Relaxed structures: Pm-3n Cr3Si(111) on P63/mmc Nb4AlC3(0001)

1 cell of Cr3Si(111) on 4 of Nb4AlC3(0001), with [01-1] along [11-20]; the film is strained by −0.7% and −0.7% in the plane and +0.5% along its normal. The learned potential PET-MAD placed the film on the substrate, for up to three pairs of terminations. DFT then relaxed up to 6 Å on each side of the interface, with the rest of the substrate held and the rest of the film rigid, and the same atoms of each slab alone.

The interface (4 Al, 12 C, 27 Cr, 16 Nb and 9 Si atoms), relaxed in r2SCAN+rVV10:
68
Lattice="6.2706 0 0 -3.1353 5.4305 0 0 0 35.84" pbc="T T F"
Al 1.573 0.902 6.841
Al 4.708 0.902 6.841
Al 0.005 3.617 6.841
Al 3.14 3.617 6.841
Nb 3.133 0.001 9.049
Nb 6.268 0.001 9.049
Nb 1.565 2.716 9.049
Nb 4.701 2.716 9.049
C -0.002 1.81 10.224
C 3.133 1.81 10.224
C -1.569 4.525 10.224
C 1.566 4.525 10.224
Nb 1.565 0.906 11.524
Nb 4.701 0.906 11.524
Nb -0.002 3.621 11.524
Nb 3.133 3.621 11.524
C -1.569 2.718 12.85
C 1.564 2.714 12.85
C 0 5.429 12.85
C 6.268 0 12.85
Nb 0.009 1.82 14.184
Nb 3.136 1.808 14.209
Nb -1.563 4.511 14.185
Nb 1.554 4.526 14.183
C 1.574 0.941 15.473
C 4.665 0.894 15.473
C -0.001 3.621 15.47
C 3.161 3.595 15.473
Nb 6.269 0 16.593
Nb -1.52 2.688 16.712
Nb 1.564 2.771 16.709
Nb -0.051 5.4 16.711
Si 3.132 1.811 18.517
Cr 0.685 1.303 18.895
Cr -2.356 4.187 18.896
Cr 1.663 5.375 18.897
Si -0.002 3.621 19.257
Cr 2.311 0.383 20.149
Cr 4.781 1.813 20.148
Cr 2.309 3.237 20.149
Si -0.001 0.002 20.864
Cr 0.754 2.289 21.438
Cr -1.535 3.633 21.434
Cr 0.774 4.942 21.434
Si 3.134 1.812 22.043
Cr 1.571 0.005 22.755
Cr 5.479 1.361 22.754
Cr 2.348 4.069 22.756
Si -0.003 3.621 23.404
Cr 3.915 0.453 24.044
Cr 1.567 1.812 24.045
Cr 3.916 3.167 24.045
Si 6.269 0.002 24.67
Cr -0.789 2.243 25.327
Cr 1.585 3.631 25.328
Cr -0.803 4.992 25.328
Si 3.133 1.812 26.003
Cr 0.762 1.341 26.62
Cr -2.359 4.1 26.621
Cr 1.59 5.424 26.618
Si -0.001 3.622 27.14
Cr 2.451 0.4 27.993
Cr 4.698 1.926 27.998
Cr 2.251 3.109 27.996
Si 6.268 0 28.572
Cr 0.731 2.308 29.053
Cr -1.502 3.637 29.053
Cr 0.762 4.915 29.053

The strained slab of Pm-3n Cr3Si(111) alone (27 Cr and 9 Si atoms), relaxed in r2SCAN+rVV10:
36
Lattice="6.2706 0 0 -3.1353 5.4305 0 0 0 24" pbc="T T F"
Si 3.133 1.808 6.585
Cr 0.704 1.358 7.309
Cr -2.314 4.132 7.309
Cr 1.602 5.366 7.304
Si 0 3.621 7.918
Cr 2.44 3.224 8.447
Cr 2.256 0.502 8.452
Cr 4.705 1.704 8.451
Si 3.132 5.429 9.221
Cr 0.768 2.272 9.843
Cr -1.557 3.626 9.841
Cr 0.779 4.963 9.841
Si 3.134 1.81 10.419
Cr -0.786 1.375 11.104
Cr 2.334 4.061 11.107
Cr -1.553 5.425 11.105
Si -0.004 3.62 11.79
Cr 3.915 0.452 12.419
Cr 1.567 1.812 12.419
Cr 3.916 3.166 12.419
Si -0.001 0.001 13.045
Cr -0.788 2.242 13.701
Cr 1.585 3.63 13.703
Cr -0.802 4.991 13.703
Si 3.134 1.812 14.377
Cr 0.762 1.34 14.994
Cr -2.359 4.099 14.996
Cr 1.591 5.423 14.993
Si -0.001 3.621 15.515
Cr 2.451 0.399 16.367
Cr 4.699 1.925 16.373
Cr 2.252 3.108 16.371
Si 6.268 0 16.947
Cr 0.731 2.308 17.428
Cr -1.502 3.636 17.428
Cr 0.762 4.914 17.428

The interface (4 Al, 12 C, 27 Cr, 16 Nb and 9 Si atoms), relaxed in r2SCAN+rVV10:
68
Lattice="6.2706 0 0 -3.1353 5.4305 0 0 0 35.84" pbc="T T F"
Al 1.573 0.902 6.571
Al 4.708 0.902 6.571
Al 0.005 3.617 6.571
Al 3.14 3.617 6.571
Nb 3.133 0.001 8.778
Nb 6.268 0.001 8.778
Nb 1.565 2.716 8.778
Nb 4.701 2.716 8.778
C -0.002 1.81 9.953
C 3.133 1.81 9.953
C -1.569 4.525 9.953
C 1.566 4.525 9.953
Nb 1.565 0.906 11.253
Nb 4.701 0.906 11.253
Nb -0.002 3.621 11.253
Nb 3.133 3.621 11.253
C 3.134 0 12.58
C 1.57 2.716 12.574
C 4.699 2.718 12.575
C 3.133 5.426 12.574
Nb 0 1.808 13.929
Nb 3.125 1.829 13.915
Nb -1.582 4.509 13.916
Nb 1.59 4.522 13.916
C 1.543 0.95 15.184
C 4.752 0.9 15.183
C -0.029 3.578 15.182
C 3.134 3.62 15.289
Nb 0 5.43 16.259
Nb 0.059 0.019 16.466
Nb 4.692 2.65 16.463
Nb 1.519 2.755 16.466
Cr 4.608 0.101 18.451
Cr 2.307 1.232 18.453
Cr -0.661 4.103 18.456
Si -0.005 1.814 18.687
Cr 3.9 2.27 19.513
Cr 1.567 3.633 19.516
Cr -2.351 4.976 19.521
Si 3.131 0.005 20.347
Cr 5.503 0.495 20.863
Cr 1.519 1.816 20.862
Cr -0.769 3.133 20.863
Si 3.128 3.624 21.469
Cr 1.547 0.006 22.186
Cr 3.922 1.371 22.186
Cr 0.78 4.063 22.184
Si -0.005 1.813 22.853
Cr 2.356 2.275 23.461
Cr -1.586 3.629 23.46
Cr 2.347 4.968 23.462
Si 3.129 0.005 24.112
Cr 0.792 0.45 24.779
Cr 4.684 1.804 24.779
Cr 0.775 3.188 24.779
Si 3.128 3.624 25.455
Cr 4.679 0.016 26.047
Cr 2.342 1.339 26.047
Cr -0.771 4.084 26.045
Si -0.007 1.814 26.644
Cr 3.993 2.309 27.43
Cr 1.557 3.533 27.433
Cr -2.436 5.03 27.435
Si 3.128 0.002 27.95
Cr 5.494 0.475 28.554
Cr 1.541 1.816 28.554
Cr -0.782 3.149 28.555
Si 3.128 3.62 29.334

The strained slab of Pm-3n Cr3Si(111) alone (27 Cr and 9 Si atoms), relaxed in r2SCAN+rVV10:
36
Lattice="6.2706 0 0 -3.1353 5.4305 0 0 0 24" pbc="T T F"
Cr 4.641 0.062 6.518
Cr 2.322 1.288 6.52
Cr -0.722 4.095 6.521
Si -0.007 1.815 6.999
Cr 3.816 2.227 7.58
Cr 1.568 3.731 7.579
Cr -2.274 4.923 7.585
Si 3.127 0.006 8.425
Cr 5.502 0.486 8.987
Cr 1.523 1.822 8.987
Cr -0.781 3.137 8.989
Si 3.124 3.625 9.562
Cr 1.541 0.017 10.268
Cr 3.933 1.373 10.269
Cr 0.771 4.055 10.267
Si -0.007 1.814 10.959
Cr 2.355 2.283 11.56
Cr -1.594 3.629 11.559
Cr 2.349 4.965 11.562
Si 3.127 0.006 12.207
Cr 0.79 0.451 12.874
Cr 4.682 1.806 12.874
Cr 0.773 3.189 12.875
Si 3.126 3.626 13.551
Cr 4.677 0.017 14.143
Cr 2.34 1.341 14.143
Cr -0.773 4.086 14.141
Si -0.009 1.816 14.74
Cr 3.991 2.311 15.526
Cr 1.555 3.535 15.528
Cr -2.438 5.032 15.53
Si 3.126 0.004 16.045
Cr 5.492 0.477 16.65
Cr 1.54 1.817 16.649
Cr -0.784 3.151 16.651
Si 3.126 3.622 17.43

The interface (4 Al, 12 C, 27 Cr, 16 Nb and 9 Si atoms), relaxed in r2SCAN+rVV10:
68
Lattice="6.2706 0 0 -3.1353 5.4305 0 0 0 35.84" pbc="T T F"
Nb -1.566 2.714 6.755
Nb 1.569 2.714 6.755
Nb -3.133 5.429 6.755
Nb 0.002 5.429 6.755
C 1.569 0.903 7.864
C 4.704 0.903 7.864
C 0.001 3.619 7.864
C 3.136 3.619 7.864
Nb 0.002 1.811 9.238
Nb 3.137 1.811 9.238
Nb -1.566 4.526 9.238
Nb 1.569 4.526 9.238
C -1.567 2.713 10.535
C 1.569 2.713 10.535
C -3.134 5.428 10.535
C 0.001 5.428 10.535
Nb 1.565 0.904 11.872
Nb 4.704 0.903 11.882
Nb 0 3.619 11.871
Nb 3.134 3.616 11.872
C 0.005 1.782 13.171
C 3.155 1.826 13.17
C -1.568 4.523 13.158
C 1.542 4.532 13.171
Nb 1.568 2.713 14.339
Nb 3.1 0.027 14.365
Nb -1.524 2.73 14.366
Nb 3.131 5.383 14.366
Al 4.702 0.903 16.358
Al 1.117 1.129 16.716
Al 3.168 3.118 16.716
Al 0.419 3.897 16.715
Cr 3.143 0.793 18.286
Cr -0.882 2.306 18.285
Cr 2.442 5.04 18.287
Si -1.567 4.521 18.782
Cr 0.755 1.381 19.347
Cr 3.13 2.673 19.346
Cr 0.824 4.083 19.344
Si 4.703 0.903 20.149
Cr 2.351 0.432 20.736
Cr -0.798 3.173 20.74
Cr 3.152 4.532 20.736
Si 1.57 2.714 21.318
Cr 0.01 0.899 22.034
Cr 3.922 2.271 22.032
Cr 0.774 4.972 22.034
Si -1.569 4.524 22.701
Cr 2.347 1.373 23.32
Cr 0.017 2.709 23.317
Cr 2.339 4.057 23.319
Si 4.705 0.904 23.964
Cr 0.771 0.457 24.631
Cr 3.922 3.15 24.631
Cr 0.014 4.534 24.632
Si 1.569 2.714 25.308
Cr 3.153 0.89 25.898
Cr -0.803 2.252 25.9
Cr 2.354 4.997 25.899
Si -1.566 4.524 26.497
Cr 0.862 1.308 27.283
Cr 3.139 2.805 27.287
Cr 0.704 4.029 27.285
Si 4.702 0.904 27.802
Cr 2.338 0.432 28.408
Cr -0.791 3.184 28.406
Cr 3.16 4.521 28.407
Si 1.565 2.712 29.186
